Relaxed surfaces of NiGe2 (Fm-3m)

Miller indices refer to the conventional cell with roughly a = 5.6 Å. A slab's termination, or an adsorbate's site, needn't be the most stable one. Unless it was free, the lattice is the bulk crystal's, which may come from another functional.

A (111) slab (10 Ge and 5 Ni atoms), relaxed in r2SCAN:
15
Lattice="4.0177 0 0 -2.0088 3.4794 0 0 0 28.7419" pbc="T T F"
Ge 2.009 1.16 7.056
Ni 0 0 7.873
Ge 0 2.32 8.577
Ge 0 0 10.29
Ni 0 2.32 11.058
Ge 2.009 1.16 11.909
Ge 0 2.32 13.544
Ni 2.009 1.16 14.371
Ge 0 0 15.198
Ge 2.009 1.16 16.833
Ni 0 0 17.684
Ge 0 2.32 18.452
Ge 0 0 20.165
Ni 0 2.32 20.869
Ge 2.009 1.16 21.686

A (110) slab (16 Ge and 8 Ni atoms), relaxed in r2SCAN:
24
Lattice="4.0177 0 0 0 5.6819 0 0 0 28.0419" pbc="T T F"
Ge 2.009 1.476 6.964
Ge 2.009 4.206 6.964
Ni 0 0 7.132
Ge 0 1.452 8.959
Ge 0 4.229 8.959
Ni 2.009 2.841 9.104
Ni 0 0 10.947
Ge 2.009 1.409 11.032
Ge 2.009 4.272 11.032
Ge 0 1.424 12.989
Ge 0 4.258 12.989
Ni 2.009 2.841 13.059
Ni 0 0 14.983
Ge 2.009 1.417 15.053
Ge 2.009 4.265 15.053
Ge 0 1.432 17.01
Ge 0 4.25 17.01
Ni 2.009 2.841 17.095
Ni 0 0 18.938
Ge 2.009 1.388 19.083
Ge 2.009 4.293 19.083
Ni 2.009 2.841 20.909
Ge 0 1.365 21.078
Ge 0 4.317 21.078

A (331) slab (20 Ge and 10 Ni atoms), relaxed in r2SCAN:
30
Lattice="4.0177 0 0 2.0088 8.7564 0 0 0 26.3634" pbc="T T F"
Ge 2.009 1.318 7.111
Ni 2.009 8.728 7.538
Ge 4.018 7.36 7.652
Ge 4.018 4.704 8.201
Ni 2.009 3.284 8.603
Ge 4.018 1.903 8.913
Ge 2.009 7.792 9.644
Ni 4.018 6.458 10.039
Ge 2.009 5.068 10.188
Ge 2.009 2.32 10.861
Ni 4.018 0.934 11.203
Ge 4.018 8.319 11.589
Ge 4.018 5.518 12.24
Ni 2.009 4.141 12.486
Ge 4.018 2.759 12.856
Ge 4.018 0.006 13.507
Ni 4.018 7.381 13.877
Ge 2.009 6.003 14.123
Ge 2.009 3.202 14.775
Ni 4.018 1.831 15.161
Ge 2.009 0.445 15.502
Ge 4.018 6.453 16.175
Ni 2.009 5.063 16.324
Ge 4.018 3.73 16.719
Ge 4.018 0.863 17.451
Ni 4.018 8.238 17.761
Ge 2.009 6.818 18.162
Ge 2.009 4.161 18.712
Ni 4.018 2.794 18.826
Ge 2.009 1.447 19.252

A (211) slab (20 Ge and 10 Ni atoms), relaxed in r2SCAN:
30
Lattice="4.0177 0 0 0 9.8413 0 0 0 24.4183" pbc="T T F"
Ge 2.009 0.663 7.034
Ge 2.009 5.55 7.136
Ni 2.009 3.134 7.317
Ge 0 7.156 7.897
Ge 0 2.249 8.079
Ni 0 9.599 8.17
Ge 2.009 8.887 9.271
Ge 2.009 4.054 9.416
Ni 2.009 6.485 9.437
Ge 0 0.741 10.381
Ni 0 3.192 10.483
Ge 0 5.715 10.49
Ni 2.009 0.011 11.583
Ge 2.009 2.441 11.662
Ge 2.009 7.375 11.665
Ge 0 4.12 12.756
Ni 0 6.55 12.835
Ge 0 9.028 12.753
Ge 2.009 0.846 13.928
Ni 2.009 3.369 13.935
Ge 2.009 5.82 14.038
Ni 0 0.076 14.981
Ge 0 2.506 15.002
Ge 0 7.515 15.147
Ni 2.009 6.804 16.249
Ge 2.009 4.312 16.339
Ge 2.009 9.246 16.521
Ni 0 3.427 17.101
Ge 0 1.01 17.283
Ge 0 5.897 17.384
